Relaxed surfaces of Cr3Te12Cd2Al4 (C2/m)

Miller indices refer to the conventional cell with roughly a = 7.3 Å, b = 12.6 Å, c = 13.9 Å, beta = 89.9°. A slab's termination, or an adsorbate's site, needn't be the most stable one. Unless it was free, the lattice is the bulk crystal's, which may come from another functional.

A (001) slab (4 Al, 2 Cd, 3 Cr and 12 Te atoms, net moment 10 μB), relaxed in r2SCAN+rVV10:
21
Lattice="7.2671 0 0 -3.6224 6.3 0 0 0 24.8387" pbc="T T F"
Te 5.871 2.062 7.177
Te 2.493 4.309 7.221
Te -1.139 6.118 7.177
Cd 1.189 2.056 8.29
Al 4.848 4.163 8.357
Al 1.192 6.278 8.357
Te 4.851 4.142 10.984
Te 1.173 6.27 10.984
Te 1.169 2.021 11.068
Cr 3.567 2.062 12.419
Cr 0.01 4.12 12.419
Cr 3.611 6.241 12.419
Te 2.408 4.161 13.771
Te 5.994 2.041 13.855
Te -1.219 6.213 13.855
Al 5.996 2.02 16.482
Cd 2.388 4.127 16.549
Al -1.238 6.205 16.482
Te 1.084 1.874 17.618
Te 4.716 0.065 17.662
Te -2.294 4.12 17.662
